Relaxed crystal structures

Sc3HfSn8 (C222), relaxed in r2SCAN:
{"group": "C222", "cell": {"a": 9.703, "b": 10.04, "c": 5.702}, "sites": [["Hf", "2a", 0, 0, 0], ["Sc", "2c", 0.5, 0, 0.5], ["Sc", "4k", 0.25, 0.25, 0.2476], ["Sn", "4e", 0.3265, 0, 0], ["Sn", "4f", 0.1676, 0, 0.5], ["Sn", "8l", 0.5798, 0.2513, 0.2494]]}

Y3HfSn8 (P-1), relaxed in r2SCAN:
{"group": "P-1", "cell": {"a": 8.629, "b": 8.573, "c": 8.484, "alpha": 90.05, "beta": 104.73, "gamma": 89.96}, "sites": [["Hf", "2i", 0.3024, 0.1258, 0.2068], ["Y", "2i", 0.7998, 0.1235, 0.2014], ["Y", "2i", 0.3, 0.6239, 0.2001], ["Y", "2i", 0.8003, 0.6263, 0.2021], ["Sn", "2i", 0.034, 0.3686, 0.1234], ["Sn", "2i", 0.528, 0.3691, 0.1248], ["Sn", "2i", 0.036, 0.8804, 0.1277], ["Sn", "2i", 0.5278, 0.8798, 0.1271], ["Sn", "2i", 0.1282, 0.1247, 0.4949], ["Sn", "2i", 0.6223, 0.1229, 0.5008], ["Sn", "2i", 0.1251, 0.6253, 0.4994], ["Sn", "2i", 0.6254, 0.6287, 0.5034]]}

Y7NbSn16 (P-1), relaxed in r2SCAN:
{"group": "P-1", "cell": {"a": 12.225, "b": 12.201, "c": 8.528, "alpha": 79.65, "beta": 100.5, "gamma": 90.72}, "sites": [["Nb", "2i", 0.2142, 0.9099, 0.2153], ["Y", "2i", 0.7138, 0.9139, 0.2029], ["Y", "2i", 0.2129, 0.4106, 0.2023], ["Y", "2i", 0.7146, 0.412, 0.2003], ["Y", "2i", 0.4667, 0.1626, 0.2016], ["Y", "2i", 0.9626, 0.1605, 0.2014], ["Y", "2i", 0.4617, 0.6631, 0.2017], ["Y", "2i", 0.9575, 0.6607, 0.2003], ["Sn", "2i", 0.2024, 0.1601, 0.1263], ["Sn", "2i", 0.7054, 0.1711, 0.113], ["Sn", "2i", 0.2023, 0.6792, 0.1353], ["Sn", "2i", 0.7001, 0.6759, 0.1162], ["Sn", "2i", 0.4541, 0.4224, 0.1247], ["Sn", "2i", 0.9522, 0.419, 0.1169], ["Sn", "2i", 0.4475, 0.9225, 0.1308], ["Sn", "2i", 0.9625, 0.9211, 0.1312], ["Sn", "2i", 0.1267, -0.0012, 0.4933], ["Sn", "2i", 0.6285, 0.001, 0.5057], ["Sn", "2i", 0.1245, 0.5014, 0.4956], ["Sn", "2i", 0.6256, 0.4993, 0.4974], ["Sn", "2i", 0.3766, 0.2498, 0.4975], ["Sn", "2i", 0.8756, 0.2467, 0.5052], ["Sn", "2i", 0.3694, 0.7545, 0.494], ["Sn", "2i", 0.8733, 0.751, 0.4985]]}

Lu7NbSn16 (P-1), relaxed in r2SCAN:
{"group": "P-1", "cell": {"a": 12.083, "b": 12.071, "c": 8.332, "alpha": 79.49, "beta": 100.52, "gamma": 90.41}, "sites": [["Nb", "2i", 0.2136, 0.9101, 0.2152], ["Lu", "2i", 0.7132, 0.9139, 0.201], ["Lu", "2i", 0.213, 0.4113, 0.2005], ["Lu", "2i", 0.7142, 0.413, 0.1974], ["Lu", "2i", 0.4655, 0.163, 0.1987], ["Lu", "2i", 0.9626, 0.1609, 0.1992], ["Lu", "2i", 0.4613, 0.6633, 0.199], ["Lu", "2i", 0.9578, 0.661, 0.1984], ["Sn", "2i", 0.2033, 0.1622, 0.1301], ["Sn", "2i", 0.7058, 0.1705, 0.1223], ["Sn", "2i", 0.2025, 0.6776, 0.1348], ["Sn", "2i", 0.701, 0.6748, 0.1223], ["Sn", "2i", 0.4544, 0.4218, 0.1287], ["Sn", "2i", 0.9534, 0.4187, 0.1235], ["Sn", "2i", 0.4484, 0.922, 0.1321], ["Sn", "2i", 0.9603, 0.9207, 0.133], ["Sn", "2i", 0.126, -0.0008, 0.4972], ["Sn", "2i", 0.6268, -0.0002, 0.5036], ["Sn", "2i", 0.1246, 0.5015, 0.4963], ["Sn", "2i", 0.6254, 0.4987, 0.4979], ["Sn", "2i", 0.3773, 0.2501, 0.4983], ["Sn", "2i", 0.8765, 0.2479, 0.5037], ["Sn", "2i", 0.3704, 0.7533, 0.4978], ["Sn", "2i", 0.873, 0.7508, 0.4995]]}

Lu5Sc2NbSn16 (P-1), relaxed in r2SCAN:
{"group": "P-1", "cell": {"a": 12.038, "b": 12.014, "c": 8.285, "alpha": 79.51, "beta": 100.51, "gamma": 90.16}, "sites": [["Nb", "2i", 0.2126, 0.911, 0.2155], ["Sc", "2i", 0.7129, 0.9125, 0.2038], ["Lu", "2i", 0.2137, 0.4121, 0.1996], ["Lu", "2i", 0.7145, 0.4125, 0.1966], ["Lu", "2i", 0.4658, 0.1627, 0.1983], ["Sc", "2i", 0.9645, 0.1608, 0.2016], ["Lu", "2i", 0.4596, 0.6635, 0.1975], ["Lu", "2i", 0.9577, 0.6619, 0.1981], ["Sn", "2i", 0.2015, 0.1621, 0.1294], ["Sn", "2i", 0.7103, 0.1654, 0.1268], ["Sn", "2i", 0.2007, 0.6799, 0.1311], ["Sn", "2i", 0.7009, 0.6772, 0.1244], ["Sn", "2i", 0.4546, 0.421, 0.1282], ["Sn", "2i", 0.9548, 0.4165, 0.1255], ["Sn", "2i", 0.4487, 0.9224, 0.1301], ["Sn", "2i", 0.9575, 0.9241, 0.1337], ["Sn", "2i", 0.1253, 0, 0.4995], ["Sn", "2i", 0.6272, -0.0006, 0.5019], ["Sn", "2i", 0.1247, 0.5017, 0.4964], ["Sn", "2i", 0.6253, 0.4988, 0.4979], ["Sn", "2i", 0.3777, 0.2493, 0.501], ["Sn", "2i", 0.8776, 0.2471, 0.5021], ["Sn", "2i", 0.3696, 0.7536, 0.4976], ["Sn", "2i", 0.8723, 0.7517, 0.5]]}
